Relaxed structures from a DFT study of the reaction SiH2* → SiH* + H* (decomposition of an adsorbed fragment; the group's H moves to a surface Ge atom that is bonded to its site) bridging neighbouring atoms of two dimers in one row (Ge and Sn) on otherwise clean Ge(001)-2×1

They can include metastable forms and reference structures, such as a clean host or a free molecule. Learned potentials proposed many of the starting structures, and made any amorphous part.

A slab (Ge111H34SiSn), relaxed in r2SCAN+rVV10 with the first 64 atoms held:
147
Lattice="16.001 0 0 0 16.001 0 0 0 25" pbc="T T F"
H 2 0.829 6
H 6 0.829 6
H 10.001 0.829 6
H 14.001 0.829 6
H 2 3.171 6
H 6 3.171 6
H 10.001 3.171 6
H 14.001 3.171 6
H 2 4.829 6
H 6 4.829 6
H 10.001 4.829 6
H 14.001 4.829 6
H 2 7.171 6
H 6 7.171 6
H 10.001 7.171 6
H 14.001 7.171 6
H 2 8.83 6
H 6 8.83 6
H 10.001 8.83 6
H 14.001 8.83 6
H 2 11.172 6
H 6 11.172 6
H 10.001 11.172 6
H 14.001 11.172 6
H 2 12.83 6
H 6 12.83 6
H 10.001 12.83 6
H 14.001 12.83 6
H 2 15.172 6
H 6 15.172 6
H 10.001 15.172 6
H 14.001 15.172 6
Ge 2 2 7
Ge 6 2 7
Ge 10.001 2 7
Ge 14.001 2 7
Ge 2 6 7
Ge 6 6 7
Ge 10.001 6 7
Ge 14.001 6 7
Ge 2 10.001 7
Ge 6 10.001 7
Ge 10.001 10.001 7
Ge 14.001 10.001 7
Ge 2 14.001 7
Ge 6 14.001 7
Ge 10.001 14.001 7
Ge 14.001 14.001 7
Ge 0 2 8.414
Ge 4 2 8.414
Ge 8.001 2 8.414
Ge 12.001 2 8.414
Ge 0 6 8.414
Ge 4 6 8.414
Ge 8.001 6 8.414
Ge 12.001 6 8.414
Ge 0 10.001 8.414
Ge 4 10.001 8.414
Ge 8.001 10.001 8.414
Ge 12.001 10.001 8.414
Ge 0 14.001 8.414
Ge 4 14.001 8.414
Ge 8.001 14.001 8.414
Ge 12.001 14.001 8.414
Ge 4.057 0.002 9.823
Ge 15.98 0.003 9.823
Ge 4.016 4.005 9.835
Ge 7.937 4.003 9.836
Ge 11.99 4.003 9.842
Ge 15.927 4.002 9.826
Ge 4.055 7.99 9.809
Ge 7.995 7.998 9.825
Ge 12.079 7.987 9.808
Ge 15.996 7.998 9.82
Ge 4.014 12.007 9.818
Ge 7.948 12.004 9.819
Ge 12.042 12.016 9.804
Ge 15.947 12.003 9.82
Ge 7.986 15.994 9.835
Ge 12.041 15.993 9.841
Ge 2.024 0.006 11.142
Ge 1.96 4.004 11.144
Ge 10.06 7.949 11.124
Ge 2.037 8.001 11.143
Ge 1.974 12 11.144
Ge 10.005 12.015 11.106
Ge 9.948 4.026 11.195
Ge 10.012 15.971 11.2
Ge 6.023 0.016 11.332
Ge 14.022 0.013 11.329
Ge 13.956 4.012 11.335
Ge 6.011 7.967 11.298
Ge 14.042 7.988 11.313
Ge 5.972 12.009 11.312
Ge 13.983 12.006 11.322
Ge 5.975 4.026 11.353
Ge 10.084 9.999 12.397
Ge 1.99 2.004 12.535
Ge 1.987 6.003 12.536
Ge 2.016 10.001 12.536
Ge 1.986 14.005 12.525
Ge 9.99 1.992 12.559
Ge 9.936 6.022 12.62
Ge 9.949 13.931 12.606
Ge 5.965 9.978 12.702
Ge 5.986 2.016 12.799
Ge 13.987 2.011 12.794
Ge 6.025 6.022 12.846
Ge 13.968 6.009 12.803
Ge 14.024 9.991 12.754
Ge 5.957 14.01 12.784
Ge 14.003 14.013 12.781
Ge 8.138 9.93 13.787
Ge 3.898 1.881 14.133
Ge 11.901 1.919 14.145
Ge 0.074 2.134 14.13
Ge 0.067 5.872 14.126
Ge 3.904 6.138 14.127
Ge 11.939 9.82 14.061
Ge 3.936 9.862 14.132
Ge 0.093 10.12 14.111
Ge 0.082 13.871 14.126
Ge 3.885 14.136 14.127
Ge 11.924 14.163 14.142
Ge 8.06 2.221 14.152
Ge 11.89 6.188 14.165
Ge 8 14.018 14.192
Ge 8.089 6.013 14.265
Ge 0.974 0.005 14.914
Ge 3 4.013 14.917
Ge 10.994 4.059 14.928
Ge 0.983 7.994 14.916
Ge 3.019 11.99 14.904
Ge 11.248 11.972 14.93
Ge 8.993 0.127 14.953
Ge 8.827 8.166 15.346
Sn 8.652 11.794 15.569
Ge 3.364 0.007 15.745
Ge 0.609 4.005 15.74
Ge 3.374 7.999 15.748
Ge 0.624 11.989 15.729
Ge 11.385 0.038 15.751
Ge 8.624 4.062 15.772
Ge 11.373 8.069 15.78
Si 7.918 9.68 17.026
H 6.428 9.76 16.962
H 8.313 9.636 18.463

A slab (Ge111H36SiSn), relaxed in r2SCAN+rVV10 with the first 64 atoms held:
149
Lattice="16.001 0 0 0 16.001 0 0 0 25" pbc="T T F"
H 2 0.829 6
H 6 0.829 6
H 10.001 0.829 6
H 14.001 0.829 6
H 2 3.171 6
H 6 3.171 6
H 10.001 3.171 6
H 14.001 3.171 6
H 2 4.829 6
H 6 4.829 6
H 10.001 4.829 6
H 14.001 4.829 6
H 2 7.171 6
H 6 7.171 6
H 10.001 7.171 6
H 14.001 7.171 6
H 2 8.83 6
H 6 8.83 6
H 10.001 8.83 6
H 14.001 8.83 6
H 2 11.172 6
H 6 11.172 6
H 10.001 11.172 6
H 14.001 11.172 6
H 2 12.83 6
H 6 12.83 6
H 10.001 12.83 6
H 14.001 12.83 6
H 2 15.172 6
H 6 15.172 6
H 10.001 15.172 6
H 14.001 15.172 6
Ge 2 2 7
Ge 6 2 7
Ge 10.001 2 7
Ge 14.001 2 7
Ge 2 6 7
Ge 6 6 7
Ge 10.001 6 7
Ge 14.001 6 7
Ge 2 10.001 7
Ge 6 10.001 7
Ge 10.001 10.001 7
Ge 14.001 10.001 7
Ge 2 14.001 7
Ge 6 14.001 7
Ge 10.001 14.001 7
Ge 14.001 14.001 7
Ge 0 2 8.414
Ge 4 2 8.414
Ge 8.001 2 8.414
Ge 12.001 2 8.414
Ge 0 6 8.414
Ge 4 6 8.414
Ge 8.001 6 8.414
Ge 12.001 6 8.414
Ge 0 10.001 8.414
Ge 4 10.001 8.414
Ge 8.001 10.001 8.414
Ge 12.001 10.001 8.414
Ge 0 14.001 8.414
Ge 4 14.001 8.414
Ge 8.001 14.001 8.414
Ge 12.001 14.001 8.414
Ge 15.936 0.001 9.822
Ge 4.06 4.003 9.828
Ge 7.983 4 9.827
Ge 12.041 4.006 9.839
Ge 15.974 4.003 9.831
Ge 4.006 7.992 9.813
Ge 7.957 7.998 9.818
Ge 12.038 7.985 9.806
Ge 15.948 7.996 9.819
Ge 4.058 12.01 9.817
Ge 7.985 12.007 9.817
Ge 12.067 12.015 9.811
Ge 15.99 12.004 9.824
Ge 4.021 15.999 9.833
Ge 7.947 15.998 9.836
Ge 11.996 15.995 9.838
Ge 1.967 0.005 11.143
Ge 2.025 4.004 11.144
Ge 1.972 8.001 11.147
Ge 10.005 7.971 11.115
Ge 2.033 12.005 11.146
Ge 10.036 12.037 11.118
Ge 10.005 4.019 11.18
Ge 9.959 15.967 11.198
Ge 13.966 0.007 11.325
Ge 6.032 4.002 11.338
Ge 14.012 4.011 11.344
Ge 5.969 7.983 11.292
Ge 13.987 7.984 11.318
Ge 6.021 12.023 11.314
Ge 14.027 12.003 11.321
Ge 5.982 15.997 11.348
Ge 10.1 10.006 12.386
Ge 1.995 2.004 12.533
Ge 9.997 1.999 12.544
Ge 1.989 6.001 12.538
Ge 2.02 10.004 12.534
Ge 1.99 14.006 12.535
Ge 9.986 6.02 12.579
Ge 9.932 13.964 12.612
Ge 5.978 9.988 12.701
Ge 5.996 2.005 12.803
Ge 13.995 2.001 12.796
Ge 5.988 6.013 12.8
Ge 13.968 6.006 12.82
Ge 14.036 9.991 12.757
Ge 6.009 14.001 12.83
Ge 14.003 14.006 12.78
Ge 8.159 9.977 13.778
Ge 11.924 9.994 14.014
Ge 0.083 1.874 14.131
Ge 8.089 1.89 14.139
Ge 3.904 2.13 14.133
Ge 11.909 2.142 14.144
Ge 3.902 5.871 14.133
Ge 0.074 6.135 14.133
Ge 0.102 9.871 14.121
Ge 3.942 10.129 14.125
Ge 3.904 13.871 14.128
Ge 11.913 13.956 14.119
Ge 0.081 14.13 14.134
Ge 11.856 5.928 14.151
Ge 8.052 6.091 14.203
Ge 8.066 14.115 14.248
Ge 0.977 4.006 14.919
Ge 3.02 8.007 14.914
Ge 0.991 12 14.917
Ge 3.004 15.999 14.919
Ge 10.961 0.042 14.957
Ge 9.037 3.986 14.965
Ge 11.269 8.024 15.301
Ge 8.773 8.198 15.344
Ge 11.33 11.932 15.382
Sn 8.658 11.821 15.574
Ge 0.613 0.003 15.744
Ge 3.369 4.001 15.748
Ge 0.629 8.007 15.742
Ge 3.388 11.998 15.74
Ge 8.588 0.042 15.784
Ge 11.421 4.024 15.753
H 12.067 11.911 16.733
H 11.784 8.107 16.75
H 6.463 9.676 17.019
Si 7.954 9.722 17.054
H 8.385 9.577 18.473

A slab (Ge111H34SiSn), relaxed in r2SCAN+rVV10 with the first 64 atoms held:
147
Lattice="16.001 0 0 0 16.001 0 0 0 25" pbc="T T F"
H 2 0.829 6
H 6 0.829 6
H 10.001 0.829 6
H 14.001 0.829 6
H 2 3.171 6
H 6 3.171 6
H 10.001 3.171 6
H 14.001 3.171 6
H 2 4.829 6
H 6 4.829 6
H 10.001 4.829 6
H 14.001 4.829 6
H 2 7.171 6
H 6 7.171 6
H 10.001 7.171 6
H 14.001 7.171 6
H 2 8.83 6
H 6 8.83 6
H 10.001 8.83 6
H 14.001 8.83 6
H 2 11.172 6
H 6 11.172 6
H 10.001 11.172 6
H 14.001 11.172 6
H 2 12.83 6
H 6 12.83 6
H 10.001 12.83 6
H 14.001 12.83 6
H 2 15.172 6
H 6 15.172 6
H 10.001 15.172 6
H 14.001 15.172 6
Ge 2 2 7
Ge 6 2 7
Ge 10.001 2 7
Ge 14.001 2 7
Ge 2 6 7
Ge 6 6 7
Ge 10.001 6 7
Ge 14.001 6 7
Ge 2 10.001 7
Ge 6 10.001 7
Ge 10.001 10.001 7
Ge 14.001 10.001 7
Ge 2 14.001 7
Ge 6 14.001 7
Ge 10.001 14.001 7
Ge 14.001 14.001 7
Ge 0 2 8.414
Ge 4 2 8.414
Ge 8.001 2 8.414
Ge 12.001 2 8.414
Ge 0 6 8.414
Ge 4 6 8.414
Ge 8.001 6 8.414
Ge 12.001 6 8.414
Ge 0 10.001 8.414
Ge 4 10.001 8.414
Ge 8.001 10.001 8.414
Ge 12.001 10.001 8.414
Ge 0 14.001 8.414
Ge 4 14.001 8.414
Ge 8.001 14.001 8.414
Ge 12.001 14.001 8.414
Ge 15.93 0 9.824
Ge 4.058 4.001 9.825
Ge 7.981 4.006 9.83
Ge 12.046 4.008 9.836
Ge 15.979 4.001 9.825
Ge 4.006 7.993 9.813
Ge 7.948 7.999 9.817
Ge 12.044 7.983 9.801
Ge 15.947 7.998 9.818
Ge 4.059 12.01 9.815
Ge 7.993 12.004 9.826
Ge 12.075 12.014 9.814
Ge 15.992 12.003 9.823
Ge 4.018 15.997 9.834
Ge 7.944 15.998 9.839
Ge 11.991 15.995 9.843
Ge 2.024 3.997 11.143
Ge 1.971 8.001 11.146
Ge 10.007 7.979 11.099
Ge 2.035 12.002 11.143
Ge 10.052 12.052 11.132
Ge 1.962 15.998 11.143
Ge 10.013 4.014 11.178
Ge 9.954 15.961 11.205
Ge 6.024 3.995 11.336
Ge 14.02 3.996 11.334
Ge 5.964 7.989 11.299
Ge 13.985 7.995 11.318
Ge 6.019 12.031 11.312
Ge 14.038 12.012 11.322
Ge 13.96 15.997 11.33
Ge 5.978 15.985 11.35
Ge 10.084 9.997 12.395
Ge 1.991 1.998 12.533
Ge 9.995 2.003 12.545
Ge 1.985 5.997 12.53
Ge 2.015 10.002 12.534
Ge 1.986 14 12.537
Ge 9.949 6.042 12.578
Ge 9.932 13.969 12.647
Ge 5.963 10.003 12.704
Ge 5.988 1.996 12.799
Ge 13.988 1.995 12.795
Ge 5.964 6.006 12.789
Ge 13.995 6.001 12.79
Ge 14.02 9.999 12.759
Ge 6.017 13.993 12.845
Ge 13.971 14.004 12.799
Ge 8.137 10.005 13.787
Ge 0.076 1.869 14.128
Ge 8.075 1.85 14.133
Ge 3.899 2.128 14.133
Ge 11.9 2.105 14.139
Ge 3.887 5.874 14.13
Ge 11.898 5.866 14.134
Ge 0.078 6.133 14.132
Ge 0.093 9.879 14.112
Ge 3.933 10.139 14.131
Ge 11.938 10.191 14.073
Ge 3.901 13.871 14.128
Ge 0.067 14.131 14.125
Ge 8.015 6.059 14.196
Ge 11.906 13.836 14.174
Ge 8.063 14.058 14.28
Ge 0.974 3.999 14.915
Ge 3.014 8.015 14.91
Ge 11.145 8.051 14.898
Ge 0.981 12.008 14.913
Ge 2.999 15.997 14.917
Ge 10.994 15.97 14.927
Ge 8.995 3.95 14.957
Ge 8.689 8.179 15.33
Sn 8.873 11.796 15.568
Ge 3.365 4.001 15.746
Ge 0.621 8.014 15.735
Ge 3.375 12.006 15.746
Ge 0.609 15.999 15.741
Ge 8.624 0.014 15.767
Ge 11.389 3.989 15.753
Ge 11.615 11.952 15.825
H 6.495 9.683 17.003
Si 7.985 9.762 17.052
H 8.405 9.515 18.462

A slab (Ge111H34SiSn), relaxed in r2SCAN+rVV10 with the first 64 atoms held:
147
Lattice="16.001 0 0 0 16.001 0 0 0 25" pbc="T T F"
H 2 0.829 6
H 6 0.829 6
H 10.001 0.829 6
H 14.001 0.829 6
H 2 3.171 6
H 6 3.171 6
H 10.001 3.171 6
H 14.001 3.171 6
H 2 4.829 6
H 6 4.829 6
H 10.001 4.829 6
H 14.001 4.829 6
H 2 7.171 6
H 6 7.171 6
H 10.001 7.171 6
H 14.001 7.171 6
H 2 8.83 6
H 6 8.83 6
H 10.001 8.83 6
H 14.001 8.83 6
H 2 11.172 6
H 6 11.172 6
H 10.001 11.172 6
H 14.001 11.172 6
H 2 12.83 6
H 6 12.83 6
H 10.001 12.83 6
H 14.001 12.83 6
H 2 15.172 6
H 6 15.172 6
H 10.001 15.172 6
H 14.001 15.172 6
Ge 2 2 7
Ge 6 2 7
Ge 10.001 2 7
Ge 14.001 2 7
Ge 2 6 7
Ge 6 6 7
Ge 10.001 6 7
Ge 14.001 6 7
Ge 2 10.001 7
Ge 6 10.001 7
Ge 10.001 10.001 7
Ge 14.001 10.001 7
Ge 2 14.001 7
Ge 6 14.001 7
Ge 10.001 14.001 7
Ge 14.001 14.001 7
Ge 0 2 8.414
Ge 4 2 8.414
Ge 8.001 2 8.414
Ge 12.001 2 8.414
Ge 0 6 8.414
Ge 4 6 8.414
Ge 8.001 6 8.414
Ge 12.001 6 8.414
Ge 0 10.001 8.414
Ge 4 10.001 8.414
Ge 8.001 10.001 8.414
Ge 12.001 10.001 8.414
Ge 0 14.001 8.414
Ge 4 14.001 8.414
Ge 8.001 14.001 8.414
Ge 12.001 14.001 8.414
Ge 4.017 -0.001 9.83
Ge 15.938 0.001 9.822
Ge 4.056 4.001 9.823
Ge 7.983 4 9.821
Ge 12.052 4.004 9.83
Ge 15.979 4.001 9.825
Ge 4.001 7.993 9.812
Ge 7.965 8.003 9.826
Ge 12.029 7.994 9.817
Ge 15.942 7.998 9.821
Ge 4.054 12.007 9.816
Ge 7.991 12.003 9.823
Ge 12.061 12.006 9.827
Ge 15.983 12.002 9.823
Ge 7.949 15.999 9.834
Ge 12.005 15.998 9.832
Ge 1.967 0.001 11.145
Ge 2.025 4.001 11.144
Ge 1.969 8 11.148
Ge 2.029 12.004 11.142
Ge 10.013 4.012 11.155
Ge 10.001 8.005 11.153
Ge 10.026 12.031 11.153
Ge 9.97 15.984 11.183
Ge 13.971 0.001 11.325
Ge 6.028 3.99 11.325
Ge 14.023 4.003 11.334
Ge 5.968 7.986 11.285
Ge 13.983 7.993 11.327
Ge 6.022 12.021 11.308
Ge 14.032 12.001 11.331
Ge 5.978 15.997 11.338
Ge 1.995 2.002 12.534
Ge 10.009 2.01 12.537
Ge 1.989 5.999 12.535
Ge 10.02 6.008 12.546
Ge 2.018 10.005 12.531
Ge 10.162 10.026 12.498
Ge 1.99 14.001 12.536
Ge 9.967 13.992 12.602
Ge 5.946 9.99 12.704
Ge 5.998 2 12.8
Ge 13.995 1.999 12.79
Ge 5.963 6.004 12.772
Ge 13.982 5.996 12.8
Ge 14.019 9.992 12.78
Ge 5.996 13.999 12.812
Ge 13.986 14.008 12.784
Ge 8.119 9.91 13.829
Ge 0.081 1.871 14.127
Ge 8.094 1.866 14.126
Ge 3.906 2.127 14.13
Ge 11.912 2.12 14.139
Ge 3.898 5.865 14.133
Ge 11.884 5.902 14.129
Ge 8.055 6.002 14.112
Ge 0.076 6.129 14.129
Ge 0.102 9.873 14.116
Ge 3.926 10.13 14.136
Ge 11.964 10.122 14.146
Ge 3.902 13.871 14.128
Ge 0.074 14.129 14.125
Ge 11.926 13.848 14.154
Ge 8.065 14.153 14.183
Ge 0.981 3.999 14.915
Ge 3.015 8 14.914
Ge 0.984 12.003 14.915
Ge 3.003 15.998 14.916
Ge 11.01 15.983 14.916
Ge 9.051 3.942 14.963
Ge 8.876 8.001 15.284
Ge 11.374 8.018 15.27
Sn 9.001 11.965 15.416
Ge 3.372 3.994 15.748
Ge 11.437 4.012 15.748
Ge 0.627 8.005 15.736
Ge 3.383 12.004 15.748
Ge 0.614 15.999 15.737
Ge 8.628 0.03 15.754
Ge 11.702 11.968 15.825
H 6.36 9.738 16.25
Si 7.855 9.839 16.413
H 11.772 8.014 16.759

A slab (Ge111H34SiSn), relaxed in r2SCAN+rVV10 with the first 64 atoms held:
147
Lattice="16.001 0 0 0 16.001 0 0 0 25" pbc="T T F"
H 2 0.829 6
H 6 0.829 6
H 10.001 0.829 6
H 14.001 0.829 6
H 2 3.171 6
H 6 3.171 6
H 10.001 3.171 6
H 14.001 3.171 6
H 2 4.829 6
H 6 4.829 6
H 10.001 4.829 6
H 14.001 4.829 6
H 2 7.171 6
H 6 7.171 6
H 10.001 7.171 6
H 14.001 7.171 6
H 2 8.83 6
H 6 8.83 6
H 10.001 8.83 6
H 14.001 8.83 6
H 2 11.172 6
H 6 11.172 6
H 10.001 11.172 6
H 14.001 11.172 6
H 2 12.83 6
H 6 12.83 6
H 10.001 12.83 6
H 14.001 12.83 6
H 2 15.172 6
H 6 15.172 6
H 10.001 15.172 6
H 14.001 15.172 6
Ge 2 2 7
Ge 6 2 7
Ge 10.001 2 7
Ge 14.001 2 7
Ge 2 6 7
Ge 6 6 7
Ge 10.001 6 7
Ge 14.001 6 7
Ge 2 10.001 7
Ge 6 10.001 7
Ge 10.001 10.001 7
Ge 14.001 10.001 7
Ge 2 14.001 7
Ge 6 14.001 7
Ge 10.001 14.001 7
Ge 14.001 14.001 7
Ge 0 2 8.414
Ge 4 2 8.414
Ge 8.001 2 8.414
Ge 12.001 2 8.414
Ge 0 6 8.414
Ge 4 6 8.414
Ge 8.001 6 8.414
Ge 12.001 6 8.414
Ge 0 10.001 8.414
Ge 4 10.001 8.414
Ge 8.001 10.001 8.414
Ge 12.001 10.001 8.414
Ge 0 14.001 8.414
Ge 4 14.001 8.414
Ge 8.001 14.001 8.414
Ge 12.001 14.001 8.414
Ge 7.944 -0.001 9.833
Ge 12.006 0.001 9.829
Ge 15.942 0 9.819
Ge 4.047 3.994 9.808
Ge 7.987 4.008 9.832
Ge 12.053 4.008 9.835
Ge 15.989 3.996 9.816
Ge 4.013 8 9.818
Ge 7.953 8.001 9.826
Ge 12.019 7.999 9.823
Ge 15.945 7.999 9.817
Ge 4.065 12.005 9.82
Ge 7.983 12 9.829
Ge 12.046 11.997 9.829
Ge 15.992 12.003 9.823
Ge 4.023 15.999 9.829
Ge 2.026 3.996 11.142
Ge 1.971 8.001 11.142
Ge 2.036 12.004 11.143
Ge 1.97 15.997 11.14
Ge 10.024 4.014 11.185
Ge 9.985 8.031 11.159
Ge 10.019 12.026 11.166
Ge 9.97 15.984 11.169
Ge 6.008 3.967 11.299
Ge 14.035 3.978 11.315
Ge 5.976 8.008 11.31
Ge 13.981 7.992 11.317
Ge 6.021 12.021 11.329
Ge 14.028 12.007 11.312
Ge 5.978 15.979 11.342
Ge 13.974 15.997 11.316
Ge 1.999 1.996 12.529
Ge 1.996 5.998 12.524
Ge 2.003 10.001 12.532
Ge 2.004 14.002 12.538
Ge 9.997 2 12.55
Ge 10.017 6.064 12.58
Ge 9.99 10.011 12.552
Ge 9.946 13.999 12.58
Ge 5.935 5.975 12.715
Ge 5.992 1.989 12.787
Ge 14.002 1.984 12.786
Ge 14.03 5.974 12.757
Ge 5.998 10.004 12.76
Ge 14.025 10.004 12.754
Ge 6.054 14.002 12.834
Ge 14.003 14.003 12.776
Ge 8.069 1.83 14.143
Ge 0.086 1.858 14.125
Ge 3.906 2.117 14.124
Ge 11.917 2.104 14.128
Ge 11.965 5.845 14.107
Ge 3.9 5.861 14.121
Ge 7.992 5.939 14.061
Ge 0.091 6.119 14.118
Ge 0.089 9.872 14.121
Ge 3.924 10.134 14.118
Ge 8.07 10.147 14.093
Ge 11.932 10.093 14.059
Ge 3.932 13.864 14.119
Ge 11.916 13.929 14.107
Ge 0.084 14.126 14.125
Ge 8.124 13.983 14.212
Ge 10.955 0.008 14.937
Ge 9.036 3.909 14.924
Ge 0.987 3.987 14.908
Ge 3.022 8.005 14.899
Ge 0.988 12 14.913
Ge 3.015 15.982 14.913
Ge 8.547 8.025 15.165
Ge 11.502 7.986 15.186
Ge 11.238 11.991 15.459
Ge 3.377 3.99 15.738
Ge 11.418 3.986 15.727
Ge 0.625 7.995 15.729
Ge 3.383 12.001 15.736
Ge 0.623 15.993 15.741
Ge 8.578 15.957 15.718
Sn 8.526 11.992 16.019
H 12.173 11.981 16.69
Si 10.002 7.772 16.975
H 9.992 6.26 17.055
